Relaxed crystal structures

Ag2CdGeS4 (Pna21), relaxed in r2SCANh:
{"group": "Pna2_1", "cell": {"a": 13.81, "b": 8.05, "c": 6.63}, "sites": [["Ag", "4a", 0.0755, 0.2407, 0], ["Ag", "4a", 0.1603, 0.9986, 0.4827], ["Cd", "4a", 0.1583, 0.4871, 0.4913], ["Ge", "4a", 0.0903, 0.7418, 0.9973], ["S", "4a", 0.0602, 0.2417, 0.6138], ["S", "4a", 0.0924, 0.7439, 0.663], ["S", "4a", 0.1635, 0.5137, 0.1081], ["S", "4a", 0.1647, 0.9713, 0.1034]]}

Ag16Cd8Ge7RuS32 (P1), relaxed in r2SCANh:
{"group": "P1", "cell": {"a": 13.81, "b": 8.043, "c": 13.251, "alpha": 89.97, "beta": 90.01, "gamma": 90.12}, "sites": [["Ru", "1a", 0.591, 0.7529, 0.5014], ["Ag", "1a", 0.0757, 0.2407, 0.0011], ["Ag", "1a", 0.0766, 0.2404, 0.4985], ["Ag", "1a", 0.9234, 0.7582, 0.2508], ["Ag", "1a", 0.9246, 0.7595, 0.748], ["Ag", "1a", 0.5755, 0.2585, 0.0003], ["Ag", "1a", 0.5803, 0.2565, 0.5002], ["Ag", "1a", 0.4269, 0.7406, 0.2478], ["Ag", "1a", 0.4227, 0.7416, 0.7474], ["Ag", "1a", 0.1609, 0.9994, 0.2416], ["Ag", "1a", 0.1601, 0.9991, 0.7416], ["Ag", "1a", 0.8364, 0.0035, 0.4929], ["Ag", "1a", 0.8397, -0.0004, 0.9918], ["Ag", "1a", 0.6578, 0.5048, 0.24], ["Ag", "1a", 0.6616, 0.501, 0.7412], ["Ag", "1a", 0.3379, 0.501, 0.4934], ["Ag", "1a", 0.3394, 0.4982, 0.9904], ["Cd", "1a", 0.1594, 0.4874, 0.246], ["Cd", "1a", 0.158, 0.4873, 0.7461], ["Cd", "1a", 0.8417, 0.5081, 0.4955], ["Cd", "1a", 0.8418, 0.5123, 0.9958], ["Cd", "1a", 0.6572, 0.0083, 0.2458], ["Cd", "1a", 0.6587, 0.0156, 0.745], ["Cd", "1a", 0.3411, 0.9864, 0.4958], ["Cd", "1a", 0.3417, 0.9887, 0.9952], ["Ge", "1a", 0.0894, 0.7425, 0.4981], ["Ge", "1a", 0.0903, 0.7422, 0.9987], ["Ge", "1a", 0.9089, 0.257, 0.2486], ["Ge", "1a", 0.9101, 0.2567, 0.7491], ["Ge", "1a", 0.5901, 0.7582, 0.9969], ["Ge", "1a", 0.41, 0.2422, 0.2492], ["Ge", "1a", 0.4101, 0.2428, 0.7471], ["S", "1a", 0.0599, 0.242, 0.3062], ["S", "1a", 0.0604, 0.2415, 0.8078], ["S", "1a", 0.94, 0.7575, 0.0575], ["S", "1a", 0.9385, 0.7576, 0.5551], ["S", "1a", 0.5608, 0.2569, 0.307], ["S", "1a", 0.56, 0.2592, 0.8072], ["S", "1a", 0.4395, 0.7422, 0.0553], ["S", "1a", 0.4394, 0.7411, 0.5562], ["S", "1a", 0.0921, 0.7441, 0.3309], ["S", "1a", 0.0919, 0.7441, 0.8313], ["S", "1a", 0.9073, 0.255, 0.0812], ["S", "1a", 0.9095, 0.2534, 0.5817], ["S", "1a", 0.5912, 0.7531, 0.3338], ["S", "1a", 0.5918, 0.7564, 0.8297], ["S", "1a", 0.4076, 0.2452, 0.0817], ["S", "1a", 0.4096, 0.2447, 0.5797], ["S", "1a", 0.1638, 0.5142, 0.0541], ["S", "1a", 0.1624, 0.5142, 0.5543], ["S", "1a", 0.8352, 0.4848, 0.3037], ["S", "1a", 0.8373, 0.4856, 0.804], ["S", "1a", 0.6634, 0.986, 0.0536], ["S", "1a", 0.6626, 0.9849, 0.5538], ["S", "1a", 0.337, 0.0129, 0.3038], ["S", "1a", 0.3366, 0.0147, 0.8032], ["S", "1a", 0.165, 0.9718, 0.0517], ["S", "1a", 0.1642, 0.9718, 0.5519], ["S", "1a", 0.8347, 0.027, 0.3022], ["S", "1a", 0.8354, 0.0272, 0.8021], ["S", "1a", 0.6645, 0.5288, 0.0507], ["S", "1a", 0.6656, 0.5231, 0.5528], ["S", "1a", 0.3361, 0.4719, 0.3028], ["S", "1a", 0.3352, 0.4717, 0.8007]]}

Ag16PbCd8Ge7S32 (P1), relaxed in r2SCANh:
{"group": "P1", "cell": {"a": 13.876, "b": 8.082, "c": 13.303, "alpha": 89.94, "beta": 89.99, "gamma": 90.14}, "sites": [["Pb", "1a", 0.5888, 0.7578, 0.4973], ["Ag", "1a", 0.076, 0.2402, 0.002], ["Ag", "1a", 0.0773, 0.2425, 0.4954], ["Ag", "1a", 0.924, 0.7596, 0.2517], ["Ag", "1a", 0.9249, 0.7611, 0.7476], ["Ag", "1a", 0.5738, 0.262, 0.0007], ["Ag", "1a", 0.5729, 0.2537, 0.4962], ["Ag", "1a", 0.4198, 0.7433, 0.2446], ["Ag", "1a", 0.4219, 0.7424, 0.7531], ["Ag", "1a", 0.1612, 0.9957, 0.2418], ["Ag", "1a", 0.1595, 0.9978, 0.7425], ["Ag", "1a", 0.8442, 0.0046, 0.49], ["Ag", "1a", 0.8431, -0.0019, 0.9929], ["Ag", "1a", 0.6647, 0.4933, 0.2355], ["Ag", "1a", 0.6636, 0.5004, 0.7462], ["Ag", "1a", 0.3321, 0.4888, 0.4898], ["Ag", "1a", 0.3388, 0.4968, 0.9914], ["Cd", "1a", 0.1588, 0.4878, 0.2458], ["Cd", "1a", 0.1579, 0.4877, 0.7474], ["Cd", "1a", 0.8443, 0.5024, 0.4962], ["Cd", "1a", 0.8432, 0.5131, 0.995], ["Cd", "1a", 0.6596, 0.0163, 0.2383], ["Cd", "1a", 0.6607, 0.0214, 0.7508], ["Cd", "1a", 0.3343, 0.9905, 0.4971], ["Cd", "1a", 0.3409, 0.9882, 0.9949], ["Ge", "1a", 0.0878, 0.7418, 0.4989], ["Ge", "1a", 0.0905, 0.742, 0.9991], ["Ge", "1a", 0.9104, 0.2571, 0.2477], ["Ge", "1a", 0.9126, 0.2567, 0.7503], ["Ge", "1a", 0.5905, 0.7593, 0.9946], ["Ge", "1a", 0.4094, 0.242, 0.2482], ["Ge", "1a", 0.4085, 0.243, 0.7482], ["S", "1a", 0.0609, 0.2406, 0.3043], ["S", "1a", 0.0621, 0.2415, 0.8093], ["S", "1a", 0.941, 0.7561, 0.0585], ["S", "1a", 0.9372, 0.755, 0.5548], ["S", "1a", 0.5602, 0.2569, 0.3046], ["S", "1a", 0.5576, 0.2611, 0.8081], ["S", "1a", 0.44, 0.7424, 0.0517], ["S", "1a", 0.4204, 0.7384, 0.5612], ["S", "1a", 0.092, 0.7428, 0.3319], ["S", "1a", 0.0915, 0.7437, 0.8322], ["S", "1a", 0.9075, 0.2561, 0.081], ["S", "1a", 0.9138, 0.2528, 0.5837], ["S", "1a", 0.5923, 0.753, 0.3103], ["S", "1a", 0.5921, 0.7583, 0.8274], ["S", "1a", 0.4069, 0.2437, 0.0814], ["S", "1a", 0.407, 0.2431, 0.5809], ["S", "1a", 0.1636, 0.5148, 0.0545], ["S", "1a", 0.1594, 0.5146, 0.5559], ["S", "1a", 0.8377, 0.4835, 0.3041], ["S", "1a", 0.8399, 0.4851, 0.8043], ["S", "1a", 0.6643, 0.9884, 0.0473], ["S", "1a", 0.6725, 0.0099, 0.5603], ["S", "1a", 0.3363, 0.015, 0.305], ["S", "1a", 0.335, 0.0162, 0.8042], ["S", "1a", 0.1649, 0.9707, 0.0523], ["S", "1a", 0.1591, 0.9724, 0.5531], ["S", "1a", 0.8349, 0.0291, 0.3006], ["S", "1a", 0.8379, 0.0286, 0.8038], ["S", "1a", 0.6655, 0.5302, 0.0464], ["S", "1a", 0.6711, 0.502, 0.5568], ["S", "1a", 0.3355, 0.4715, 0.3009], ["S", "1a", 0.3341, 0.4706, 0.8019]]}

Ag16Cd7PdGe8S32 (P1), relaxed in r2SCANh:
{"group": "P1", "cell": {"a": 13.731, "b": 8.05, "c": 13.244, "alpha": 89.54, "beta": 89.2, "gamma": 89.77}, "sites": [["Pd", "1a", 0.6742, 0.0178, 0.2361], ["Ag", "1a", 0.0721, 0.2428, 0.0022], ["Ag", "1a", 0.0741, 0.2421, 0.4991], ["Ag", "1a", 0.9221, 0.7781, 0.2531], ["Ag", "1a", 0.9245, 0.7608, 0.7561], ["Ag", "1a", 0.5724, 0.2657, -0.0066], ["Ag", "1a", 0.5773, 0.2584, 0.4887], ["Ag", "1a", 0.4371, 0.7339, 0.2489], ["Ag", "1a", 0.4266, 0.7399, 0.7429], ["Ag", "1a", 0.1631, 0.9967, 0.2424], ["Ag", "1a", 0.1606, 0.9988, 0.7415], ["Ag", "1a", 0.8452, -0.0024, 0.5021], ["Ag", "1a", 0.8262, 0.0003, 0.9997], ["Ag", "1a", 0.6559, 0.5058, 0.2483], ["Ag", "1a", 0.6625, 0.5042, 0.7334], ["Ag", "1a", 0.3425, 0.4987, 0.4903], ["Ag", "1a", 0.3355, 0.4934, 0.9864], ["Cd", "1a", 0.1638, 0.4881, 0.2487], ["Cd", "1a", 0.1572, 0.4875, 0.7456], ["Cd", "1a", 0.8443, 0.5125, 0.4949], ["Cd", "1a", 0.8399, 0.5105, 1.0005], ["Cd", "1a", 0.6587, 0.0094, 0.7474], ["Cd", "1a", 0.3422, 0.9906, 0.4935], ["Cd", "1a", 0.3405, 0.9836, 0.9941], ["Ge", "1a", 0.0921, 0.7418, 0.5001], ["Ge", "1a", 0.0882, 0.7431, 1.0016], ["Ge", "1a", 0.9088, 0.261, 0.253], ["Ge", "1a", 0.9088, 0.2588, 0.7537], ["Ge", "1a", 0.595, 0.7662, 0.4941], ["Ge", "1a", 0.5858, 0.7524, -0.0023], ["Ge", "1a", 0.4145, 0.2333, 0.2449], ["Ge", "1a", 0.4106, 0.2414, 0.7459], ["S", "1a", 0.0614, 0.2418, 0.3069], ["S", "1a", 0.0601, 0.2416, 0.8095], ["S", "1a", 0.9358, 0.7588, 0.0593], ["S", "1a", 0.9416, 0.7519, 0.5626], ["S", "1a", 0.5692, 0.2373, 0.2975], ["S", "1a", 0.5614, 0.2603, 0.8021], ["S", "1a", 0.434, 0.7333, 0.0554], ["S", "1a", 0.4422, 0.7439, 0.5501], ["S", "1a", 0.0913, 0.7429, 0.3328], ["S", "1a", 0.0933, 0.7441, 0.8342], ["S", "1a", 0.9036, 0.2501, 0.0859], ["S", "1a", 0.9074, 0.2574, 0.5867], ["S", "1a", 0.6035, 0.7819, 0.3254], ["S", "1a", 0.5916, 0.7506, 0.8304], ["S", "1a", 0.4045, 0.2405, 0.0785], ["S", "1a", 0.4107, 0.2431, 0.5787], ["S", "1a", 0.1607, 0.5128, 0.0568], ["S", "1a", 0.1656, 0.5119, 0.5536], ["S", "1a", 0.8372, 0.4936, 0.3041], ["S", "1a", 0.8345, 0.4868, 0.8084], ["S", "1a", 0.6492, 0.9848, 0.0553], ["S", "1a", 0.665, 0.9904, 0.5556], ["S", "1a", 0.3397, 0.0067, 0.3019], ["S", "1a", 0.3377, 0.0121, 0.802], ["S", "1a", 0.1626, 0.9722, 0.0525], ["S", "1a", 0.1649, 0.9722, 0.5518], ["S", "1a", 0.8312, 0.0375, 0.3149], ["S", "1a", 0.834, 0.0284, 0.8081], ["S", "1a", 0.6613, 0.5256, 0.055], ["S", "1a", 0.6645, 0.5289, 0.5445], ["S", "1a", 0.3433, 0.4666, 0.3008], ["S", "1a", 0.3353, 0.4719, 0.7977]]}

Ag16Cd7PdGe8S32 (P1), no spin, relaxed in r2SCANh:
{"group": "P1", "cell": {"a": 13.866, "b": 7.991, "c": 13.14, "alpha": 89.02, "beta": 90.77, "gamma": 89.63}, "sites": [["Pd", "1a", 0.6212, 0.0317, 0.2176], ["Ag", "1a", 0.0803, 0.2403, 0.0011], ["Ag", "1a", 0.0715, 0.2459, 0.5044], ["Ag", "1a", 0.9157, 0.7908, 0.2542], ["Ag", "1a", 0.9222, 0.757, 0.7506], ["Ag", "1a", 0.5879, 0.2033, 0.0205], ["Ag", "1a", 0.5838, 0.2668, 0.5167], ["Ag", "1a", 0.4312, 0.7361, 0.2538], ["Ag", "1a", 0.4291, 0.7357, 0.7466], ["Ag", "1a", 0.1531, 1.008, 0.2396], ["Ag", "1a", 0.1606, 1.0013, 0.7435], ["Ag", "1a", 0.8443, 0.001, 0.476], ["Ag", "1a", 0.8457, 0.0064, 0.9935], ["Ag", "1a", 0.6509, 0.4784, 0.2529], ["Ag", "1a", 0.654, 0.4791, 0.7299], ["Ag", "1a", 0.342, 0.503, 0.4937], ["Ag", "1a", 0.3395, 0.4895, 0.9923], ["Cd", "1a", 0.1571, 0.489, 0.2494], ["Cd", "1a", 0.1595, 0.4856, 0.7456], ["Cd", "1a", 0.8464, 0.5196, 0.4875], ["Cd", "1a", 0.8393, 0.5145, 0.9942], ["Cd", "1a", 0.6589, 0.0069, 0.7479], ["Cd", "1a", 0.3392, 0.9934, 0.4963], ["Cd", "1a", 0.3436, 0.9808, 0.9984], ["Ge", "1a", 0.091, 0.7456, 0.4976], ["Ge", "1a", 0.0917, 0.7375, 0.9982], ["Ge", "1a", 0.9064, 0.2639, 0.2471], ["Ge", "1a", 0.9079, 0.2596, 0.7474], ["Ge", "1a", 0.5926, 0.7766, 0.4896], ["Ge", "1a", 0.5907, 0.7277, -0.0018], ["Ge", "1a", 0.4074, 0.2333, 0.2525], ["Ge", "1a", 0.4113, 0.236, 0.7528], ["S", "1a", 0.0566, 0.2463, 0.3101], ["S", "1a", 0.0586, 0.2425, 0.8066], ["S", "1a", 0.9437, 0.7521, 0.0579], ["S", "1a", 0.9422, 0.7618, 0.5565], ["S", "1a", 0.5563, 0.2308, 0.3208], ["S", "1a", 0.5604, 0.2467, 0.8188], ["S", "1a", 0.4422, 0.729, 0.0572], ["S", "1a", 0.4447, 0.7482, 0.5513], ["S", "1a", 0.0878, 0.7472, 0.3294], ["S", "1a", 0.0919, 0.7418, 0.8297], ["S", "1a", 0.9135, 0.2592, 0.0782], ["S", "1a", 0.9032, 0.2551, 0.579], ["S", "1a", 0.603, 0.7828, 0.318], ["S", "1a", 0.597, 0.74, 0.8301], ["S", "1a", 0.4152, 0.2363, 0.0833], ["S", "1a", 0.4125, 0.2437, 0.5842], ["S", "1a", 0.1676, 0.509, 0.0562], ["S", "1a", 0.1662, 0.5143, 0.5528], ["S", "1a", 0.8349, 0.5003, 0.2958], ["S", "1a", 0.8314, 0.4863, 0.8002], ["S", "1a", 0.6769, 0.937, 0.0643], ["S", "1a", 0.6712, 0.9902, 0.5554], ["S", "1a", 0.3312, 0.005, 0.3027], ["S", "1a", 0.3377, 0.0053, 0.8046], ["S", "1a", 0.1677, 0.9664, 0.0508], ["S", "1a", 0.1651, 0.9744, 0.5523], ["S", "1a", 0.8187, 0.0487, 0.2911], ["S", "1a", 0.8357, 0.0272, 0.8034], ["S", "1a", 0.6646, 0.4972, 0.0555], ["S", "1a", 0.6686, 0.5416, 0.5406], ["S", "1a", 0.3368, 0.4683, 0.3019], ["S", "1a", 0.3371, 0.4684, 0.8016]]}

Ag15Cd8GaGe8S32 (P1), relaxed in r2SCANh:
{"group": "P1", "cell": {"a": 13.939, "b": 8.007, "c": 13.242, "alpha": 91.2, "beta": 89.54, "gamma": 89.63}, "sites": [["Ga", "1a", 0.6809, 0.4274, 0.2344], ["Ag", "1a", 0.074, 0.2479, 0.0008], ["Ag", "1a", 0.0773, 0.2356, 0.5001], ["Ag", "1a", 0.9324, 0.7924, 0.2502], ["Ag", "1a", 0.9222, 0.7633, 0.7569], ["Ag", "1a", 0.5759, 0.2795, -0.0001], ["Ag", "1a", 0.5812, 0.2493, 0.5118], ["Ag", "1a", 0.4329, 0.7236, 0.2481], ["Ag", "1a", 0.4208, 0.7355, 0.7407], ["Ag", "1a", 0.1547, 0.9882, 0.2376], ["Ag", "1a", 0.1608, 0.998, 0.7436], ["Ag", "1a", 0.8462, -0.0061, 0.4859], ["Ag", "1a", 0.8368, 0.0097, 0.9937], ["Ag", "1a", 0.6595, 0.5021, 0.7423], ["Ag", "1a", 0.339, 0.4903, 0.4922], ["Ag", "1a", 0.3405, 0.4961, 0.9939], ["Cd", "1a", 0.1583, 0.4805, 0.2451], ["Cd", "1a", 0.1583, 0.4828, 0.7457], ["Cd", "1a", 0.8482, 0.5158, 0.5031], ["Cd", "1a", 0.84, 0.5217, 0.9969], ["Cd", "1a", 0.6527, -0.0029, 0.2432], ["Cd", "1a", 0.659, 0.0161, 0.7382], ["Cd", "1a", 0.3432, 0.9816, 0.4887], ["Cd", "1a", 0.3395, 0.9881, 0.9934], ["Ge", "1a", 0.093, 0.7418, 0.501], ["Ge", "1a", 0.0896, 0.7461, 0.9977], ["Ge", "1a", 0.9121, 0.27, 0.2508], ["Ge", "1a", 0.9089, 0.2596, 0.749], ["Ge", "1a", 0.5947, 0.7423, 0.4905], ["Ge", "1a", 0.5877, 0.7731, 0.99], ["Ge", "1a", 0.402, 0.225, 0.2499], ["Ge", "1a", 0.4085, 0.2408, 0.7476], ["S", "1a", 0.0606, 0.2368, 0.3064], ["S", "1a", 0.0574, 0.243, 0.8078], ["S", "1a", 0.9401, 0.7678, 0.0568], ["S", "1a", 0.9447, 0.7641, 0.5631], ["S", "1a", 0.5435, 0.2218, 0.3212], ["S", "1a", 0.5577, 0.26, 0.8052], ["S", "1a", 0.4402, 0.7469, 0.0532], ["S", "1a", 0.4443, 0.7364, 0.5472], ["S", "1a", 0.0941, 0.7396, 0.334], ["S", "1a", 0.0909, 0.7442, 0.8304], ["S", "1a", 0.9074, 0.267, 0.083], ["S", "1a", 0.9095, 0.2527, 0.5818], ["S", "1a", 0.6038, 0.7189, 0.3214], ["S", "1a", 0.5869, 0.7657, 0.8226], ["S", "1a", 0.4088, 0.2413, 0.0823], ["S", "1a", 0.409, 0.2381, 0.5802], ["S", "1a", 0.1637, 0.5192, 0.0535], ["S", "1a", 0.1645, 0.5111, 0.5543], ["S", "1a", 0.8562, 0.5113, 0.3121], ["S", "1a", 0.8343, 0.4906, 0.8046], ["S", "1a", 0.6599, 1.0006, 0.0508], ["S", "1a", 0.669, 0.9718, 0.5462], ["S", "1a", 0.329, -0.0067, 0.2972], ["S", "1a", 0.3359, 0.013, 0.8018], ["S", "1a", 0.1634, 0.9781, 0.0486], ["S", "1a", 0.169, 0.9712, 0.5531], ["S", "1a", 0.8299, 0.0465, 0.3007], ["S", "1a", 0.8317, 0.0347, 0.8025], ["S", "1a", 0.6631, 0.5506, 0.0481], ["S", "1a", 0.6694, 0.5188, 0.5506], ["S", "1a", 0.3326, 0.4634, 0.3017], ["S", "1a", 0.3336, 0.4728, 0.802]]}

Ag16Cd7PdGe8S32 (P1), relaxed in r2SCANh:
{"group": "P1", "cell": {"a": 13.874, "b": 10.442, "c": 10.247, "alpha": 101.11, "beta": 90.73, "gamma": 90.35}, "sites": [["Pd", "1a", 0.6215, 0.2339, 0.1995], ["Ag", "1a", 0.0781, 0.1229, 0.8814], ["Ag", "1a", 0.0735, 0.6262, 0.3829], ["Ag", "1a", 0.9167, 0.1455, 0.3623], ["Ag", "1a", 0.9221, 0.6318, 0.8683], ["Ag", "1a", 0.5862, 0.1313, 0.9157], ["Ag", "1a", 0.584, 0.6337, 0.3888], ["Ag", "1a", 0.4316, 0.12, 0.3847], ["Ag", "1a", 0.4279, 0.6179, 0.8766], ["Ag", "1a", 0.1534, 0.244, 0.2383], ["Ag", "1a", 0.1595, 0.7444, 0.7389], ["Ag", "1a", 0.843, 0.4766, 0.475], ["Ag", "1a", 0.8491, 0.9969, 0.9925], ["Ag", "1a", 0.6528, 0.4616, 0.0009], ["Ag", "1a", 0.6515, 1.0005, 0.5031], ["Ag", "1a", 0.3402, 0.739, 0.245], ["Ag", "1a", 0.3404, 0.2445, 0.743], ["Cd", "1a", 0.1575, 0.4907, 0.0044], ["Cd", "1a", 0.1591, 0.9919, 0.5034], ["Cd", "1a", 0.8414, 0.7464, 0.2345], ["Cd", "1a", 0.8417, 0.2516, 0.7305], ["Cd", "1a", 0.6582, 0.7529, 0.7462], ["Cd", "1a", 0.3398, 0.4918, 0.5013], ["Cd", "1a", 0.3425, 0.9913, 0.0057], ["Ge", "1a", 0.0907, 0.3688, 0.6263], ["Ge", "1a", 0.0919, 0.8675, 0.1284], ["Ge", "1a", 0.9066, 0.3774, 0.1173], ["Ge", "1a", 0.908, 0.8785, 0.6165], ["Ge", "1a", 0.5923, 0.374, 0.6082], ["Ge", "1a", 0.5913, 0.8644, 0.1269], ["Ge", "1a", 0.4065, 0.3691, 0.1348], ["Ge", "1a", 0.4114, 0.872, 0.6344], ["S", "1a", 0.0568, 0.4325, 0.1874], ["S", "1a", 0.0586, 0.9295, 0.6859], ["S", "1a", 0.9441, 0.9327, 0.1835], ["S", "1a", 0.9421, 0.4367, 0.6751], ["S", "1a", 0.5567, 0.4344, 0.2023], ["S", "1a", 0.5601, 0.944, 0.697], ["S", "1a", 0.4429, 0.9229, 0.1881], ["S", "1a", 0.4441, 0.4243, 0.6799], ["S", "1a", 0.0883, 0.2011, 0.4575], ["S", "1a", 0.092, 0.7021, 0.957], ["S", "1a", 0.9111, 0.2101, 0.9463], ["S", "1a", 0.9058, 0.7046, 0.4541], ["S", "1a", 0.602, 0.2123, 0.4258], ["S", "1a", 0.5974, 0.6947, 0.9604], ["S", "1a", 0.4131, 0.2042, 0.9614], ["S", "1a", 0.414, 0.7046, 0.4645], ["S", "1a", 0.1673, 0.8092, 0.2999], ["S", "1a", 0.1667, 0.3111, 0.7981], ["S", "1a", 0.8315, 0.5433, 0.0516], ["S", "1a", 0.8351, 0.0449, 0.5518], ["S", "1a", 0.6764, 0.0351, 0.086], ["S", "1a", 0.6733, 0.546, 0.5701], ["S", "1a", 0.3318, 0.3049, 0.3002], ["S", "1a", 0.3367, 0.8085, 0.8013], ["S", "1a", 0.167, 0.0359, 0.0675], ["S", "1a", 0.1657, 0.5371, 0.5658], ["S", "1a", 0.8206, 0.3114, 0.2694], ["S", "1a", 0.835, 0.82, 0.7893], ["S", "1a", 0.6678, 0.814, 0.3009], ["S", "1a", 0.6633, 0.3005, 0.7769], ["S", "1a", 0.3368, 0.5355, 0.0662], ["S", "1a", 0.3374, 0.0373, 0.5676]]}

Ag16Cd7PdGe8S32 (P1), relaxed in HSEsol:
{"group": "P1", "cell": {"a": 13.746, "b": 10.333, "c": 10.145, "alpha": 101, "beta": 90.76, "gamma": 90.3}, "sites": [["Pd", "1a", 0.6241, 0.2355, 0.2001], ["Ag", "1a", 0.0777, 0.1237, 0.8774], ["Ag", "1a", 0.074, 0.6262, 0.3786], ["Ag", "1a", 0.9167, 0.1404, 0.3629], ["Ag", "1a", 0.9228, 0.628, 0.8686], ["Ag", "1a", 0.5866, 0.1305, 0.9124], ["Ag", "1a", 0.5826, 0.6333, 0.3884], ["Ag", "1a", 0.4299, 0.1203, 0.3824], ["Ag", "1a", 0.4287, 0.6183, 0.8764], ["Ag", "1a", 0.1562, 0.2433, 0.2404], ["Ag", "1a", 0.1617, 0.7443, 0.7408], ["Ag", "1a", 0.8395, 0.479, 0.4757], ["Ag", "1a", 0.8463, 0.9957, 0.9918], ["Ag", "1a", 0.6543, 0.4641, 0.001], ["Ag", "1a", 0.6533, 0.0015, 0.5024], ["Ag", "1a", 0.3394, 0.7389, 0.2457], ["Ag", "1a", 0.3402, 0.2438, 0.7449], ["Cd", "1a", 0.1583, 0.4911, 0.0041], ["Cd", "1a", 0.1597, 0.9928, 0.5029], ["Cd", "1a", 0.8407, 0.7459, 0.2351], ["Cd", "1a", 0.8413, 0.2509, 0.7323], ["Cd", "1a", 0.659, 0.7533, 0.747], ["Cd", "1a", 0.3386, 0.4931, 0.5026], ["Cd", "1a", 0.3414, 0.9921, 0.0058], ["Ge", "1a", 0.0898, 0.3697, 0.6255], ["Ge", "1a", 0.0912, 0.8685, 0.1274], ["Ge", "1a", 0.9072, 0.3757, 0.1188], ["Ge", "1a", 0.909, 0.8772, 0.617], ["Ge", "1a", 0.5909, 0.3737, 0.6085], ["Ge", "1a", 0.5904, 0.8648, 0.1279], ["Ge", "1a", 0.4077, 0.37, 0.1348], ["Ge", "1a", 0.412, 0.873, 0.6341], ["S", "1a", 0.0586, 0.4309, 0.1875], ["S", "1a", 0.0605, 0.9287, 0.6859], ["S", "1a", 0.9422, 0.9326, 0.1825], ["S", "1a", 0.94, 0.4364, 0.6742], ["S", "1a", 0.5589, 0.4354, 0.2022], ["S", "1a", 0.5618, 0.9448, 0.6961], ["S", "1a", 0.4411, 0.9233, 0.1891], ["S", "1a", 0.4423, 0.4247, 0.6816], ["S", "1a", 0.0871, 0.2008, 0.4558], ["S", "1a", 0.0912, 0.7016, 0.9555], ["S", "1a", 0.9115, 0.2073, 0.9469], ["S", "1a", 0.9072, 0.7026, 0.4532], ["S", "1a", 0.6, 0.2113, 0.4249], ["S", "1a", 0.597, 0.6942, 0.9603], ["S", "1a", 0.414, 0.2038, 0.9611], ["S", "1a", 0.4139, 0.7045, 0.4634], ["S", "1a", 0.1673, 0.8096, 0.2999], ["S", "1a", 0.1669, 0.3113, 0.798], ["S", "1a", 0.8317, 0.5428, 0.0522], ["S", "1a", 0.835, 0.0451, 0.5526], ["S", "1a", 0.6759, 0.0359, 0.0853], ["S", "1a", 0.6721, 0.5468, 0.5696], ["S", "1a", 0.3324, 0.3058, 0.3016], ["S", "1a", 0.3374, 0.8085, 0.8022], ["S", "1a", 0.1658, 0.0384, 0.0656], ["S", "1a", 0.1644, 0.5398, 0.5645], ["S", "1a", 0.8208, 0.3091, 0.2722], ["S", "1a", 0.8362, 0.8173, 0.7907], ["S", "1a", 0.6675, 0.8139, 0.3029], ["S", "1a", 0.6629, 0.3008, 0.779], ["S", "1a", 0.3374, 0.5376, 0.0656], ["S", "1a", 0.3377, 0.0398, 0.5672]]}

Ag16Cd8Ge7SeS32 (P1), no spin, relaxed in r2SCANh:
{"group": "P1", "cell": {"a": 13.841, "b": 8.053, "c": 13.298, "alpha": 89.41, "beta": 90.08, "gamma": 89.59}, "sites": [["Se", "1a", 0.5861, 0.7741, 0.4948], ["Ag", "1a", 0.076, 0.2435, 0.0011], ["Ag", "1a", 0.0752, 0.2417, 0.4975], ["Ag", "1a", 0.9228, 0.7577, 0.2508], ["Ag", "1a", 0.9247, 0.7653, 0.7479], ["Ag", "1a", 0.5727, 0.2605, 0.0006], ["Ag", "1a", 0.5761, 0.263, 0.5009], ["Ag", "1a", 0.4267, 0.7401, 0.2471], ["Ag", "1a", 0.4231, 0.7403, 0.7514], ["Ag", "1a", 0.1623, 0.9959, 0.2421], ["Ag", "1a", 0.16, 1.0037, 0.7417], ["Ag", "1a", 0.8447, 0.0133, 0.4913], ["Ag", "1a", 0.8412, 0.0029, 0.9951], ["Ag", "1a", 0.6605, 0.4775, 0.2319], ["Ag", "1a", 0.6582, 0.5102, 0.7413], ["Ag", "1a", 0.3339, 0.4865, 0.4885], ["Ag", "1a", 0.3405, 0.4967, 0.9905], ["Cd", "1a", 0.1582, 0.4871, 0.2459], ["Cd", "1a", 0.1572, 0.4927, 0.7464], ["Cd", "1a", 0.839, 0.5171, 0.4938], ["Cd", "1a", 0.8433, 0.5152, 0.9929], ["Cd", "1a", 0.6585, 0.0033, 0.2425], ["Cd", "1a", 0.6631, 0.0271, 0.7503], ["Cd", "1a", 0.3382, 0.9807, 0.5], ["Cd", "1a", 0.3403, 0.9867, 0.9956], ["Ge", "1a", 0.0883, 0.7419, 0.4985], ["Ge", "1a", 0.0905, 0.7431, 0.999], ["Ge", "1a", 0.9098, 0.257, 0.2486], ["Ge", "1a", 0.9109, 0.2639, 0.7495], ["Ge", "1a", 0.5903, 0.7593, 0.9963], ["Ge", "1a", 0.4091, 0.2367, 0.2497], ["Ge", "1a", 0.409, 0.2432, 0.7484], ["S", "1a", 0.0606, 0.2402, 0.3058], ["S", "1a", 0.061, 0.2472, 0.8084], ["S", "1a", 0.9406, 0.7561, 0.058], ["S", "1a", 0.9378, 0.7601, 0.5554], ["S", "1a", 0.5597, 0.2469, 0.3077], ["S", "1a", 0.5581, 0.2669, 0.8081], ["S", "1a", 0.4402, 0.7396, 0.0543], ["S", "1a", 0.4292, 0.7255, 0.5606], ["S", "1a", 0.0912, 0.743, 0.3317], ["S", "1a", 0.0917, 0.7486, 0.8322], ["S", "1a", 0.9081, 0.2575, 0.0818], ["S", "1a", 0.9106, 0.2663, 0.5829], ["S", "1a", 0.5973, 0.7357, 0.3171], ["S", "1a", 0.5917, 0.7667, 0.8296], ["S", "1a", 0.4065, 0.24, 0.0828], ["S", "1a", 0.4073, 0.2378, 0.5815], ["S", "1a", 0.1647, 0.5142, 0.0545], ["S", "1a", 0.1609, 0.5129, 0.5552], ["S", "1a", 0.8348, 0.484, 0.3031], ["S", "1a", 0.8355, 0.4921, 0.802], ["S", "1a", 0.6634, 0.986, 0.0513], ["S", "1a", 0.6767, 0.0221, 0.5637], ["S", "1a", 0.3372, 0.0086, 0.3071], ["S", "1a", 0.3362, 0.0154, 0.8046], ["S", "1a", 0.1643, 0.971, 0.0527], ["S", "1a", 0.1613, 0.9706, 0.5525], ["S", "1a", 0.8351, 0.0283, 0.3017], ["S", "1a", 0.8395, 0.0345, 0.806], ["S", "1a", 0.6658, 0.5268, 0.0454], ["S", "1a", 0.6599, 0.5361, 0.5513], ["S", "1a", 0.3357, 0.4689, 0.3002], ["S", "1a", 0.3336, 0.4717, 0.8014]]}
